Relaxed structures: Ba0.5Sr0.5HfO3/KTa0.5Nb0.5O3 on SrSnO3(001)

Each layer is strained to the substrate's lattice, and an alloy is one ordered cell. In a superlattice, the layers' middles were held while the interfaces relaxed.

Bulk Ba0.5Sr0.5HfO3, strained in its (001) plane, started from a⁻a⁻c⁺ tilts (Ba0.5Sr0.5HfO3), relaxed in r2SCAN:
{"group": "P2_1/m", "cell": {"a": 5.723, "b": 8.397, "c": 5.723, "beta": 90.0}, "sites": [["Ba", "2e", 0.4922, 0.25, 0.0079], ["Hf", "2a", 0, 0, 0], ["Hf", "2d", 0.5, 0, 0.5], ["O", "2e", 0.0212, 0.75, 0.0345], ["O", "2e", 0.4657, 0.75, 0.4787], ["O", "4f", 0.2124, 0.0282, 0.2876], ["O", "4f", 0.2822, 0.5001, 0.7822], ["Sr", "2e", 0.0081, 0.75, 0.4919]]}

A superlattice of the two layers (5 Ba, 11 Hf, 13 K, 7 Nb, 72 O, 6 Sr and 6 Ta atoms), relaxed in r2SCAN:
120
Lattice="5.723 0 0 0 5.723 0 0.0005 -0.0001 48.9856" pbc="T T T"
Nb 2.86 2.853 0.013
Hf 0 5.713 0.037
O 4.234 1.442 0.132
O 1.42 1.509 0.146
O 4.302 4.212 0.145
O 1.484 4.278 0.139
O 5.722 0.008 2.125
O 2.864 2.861 2.094
Sr 5.722 2.855 2.1
Ba 2.861 5.719 2.095
Hf 0 0 4.217
O 1.665 1.198 4.214
O 4.564 1.704 4.21
Hf 2.862 2.861 4.212
O 1.16 4.019 4.206
O 4.058 4.525 4.213
Ba 2.862 0 6.316
Sr 0.001 2.862 6.316
O 2.861 2.862 6.311
O 0 5.722 6.317
Hf 0 0 8.419
O 4.059 1.197 8.419
O 1.158 1.703 8.419
Hf 2.861 2.861 8.419
O 4.565 4.02 8.419
O 1.664 4.526 8.419
O 0 0 10.524
Ba 2.862 0 10.524
Sr 0 2.861 10.524
O 2.862 2.861 10.524
Hf 0 0 12.629
O 1.664 1.197 12.629
O 4.565 1.703 12.629
Hf 2.862 2.861 12.629
O 1.158 4.02 12.629
O 4.059 4.526 12.629
O 0 0 14.734
Ba 2.861 0 14.734
Sr 0 2.861 14.734
O 2.861 2.861 14.734
O 1.154 1.705 16.841
Hf 2.86 2.862 16.84
O 4.567 4.016 16.833
O 1.67 4.532 16.842
Hf 0 5.721 16.843
O 4.054 1.193 16.854
O 2.854 2.873 18.948
O 0.001 5.703 18.948
Ba 2.862 0 18.975
Sr 5.719 2.864 18.96
Hf 5.718 0 21.04
O 1.612 1.243 21.031
O 4.538 1.681 21.029
Hf 2.848 2.86 21.032
O 1.166 4.03 21.067
O 4.104 4.472 21.056
Sr 5.64 2.872 23.049
K 2.825 5.721 23.102
O 0.012 0.016 23.176
O 2.912 2.851 23.185
Ta 5.615 0.005 25.117
O 4.332 1.436 25.116
O 1.423 1.464 25.102
Nb 2.744 2.864 25.115
O 1.44 4.278 25.094
O 4.351 4.274 25.1
K 2.876 0.001 27.122
K 0.004 2.864 27.134
O 2.849 2.866 27.12
O 0.008 5.721 27.119
Nb 0.14 0.001 29.11
O 1.406 1.421 29.11
O 4.262 1.446 29.106
Ta 2.993 2.863 29.108
O 1.405 4.304 29.112
O 4.262 4.279 29.108
K 2.899 0 31.112
O 5.711 0.001 31.098
K 0.031 2.862 31.111
O 2.844 2.862 31.099
Ta 0 0 33.089
O 1.428 1.428 33.088
O 4.295 1.428 33.089
Nb 2.862 2.861 33.089
O 1.428 4.295 33.088
O 4.295 4.295 33.089
O 0.001 0 35.077
K 2.862 0 35.076
K 0 2.861 35.076
O 2.861 2.861 35.075
Nb 0 0 37.063
O 1.434 1.433 37.063
O 4.29 1.434 37.063
Ta 2.862 2.861 37.063
O 1.434 4.289 37.063
O 4.29 4.289 37.063
K 2.862 0 39.05
O 5.723 0 39.049
K 0 2.861 39.05
O 2.862 2.861 39.051
Ta 5.723 0.125 41.048
O 1.42 1.396 41.039
O 4.303 1.397 41.04
Nb 2.861 2.99 41.032
O 1.441 4.258 41.035
O 4.282 4.258 41.037
K 2.86 0.001 43.024
K 0 2.852 43.026
O 2.86 2.868 43.033
O 5.722 5.711 43.016
O 1.45 1.461 45.015
O 4.274 1.461 45.014
Ta 2.862 2.732 44.998
O 1.424 4.309 45.018
O 4.295 4.309 45.018
Nb 5.722 5.578 45.029
O 5.723 0.02 46.959
K 5.721 2.813 47.01
O 2.86 2.875 47.032
K 2.86 5.686 47.001
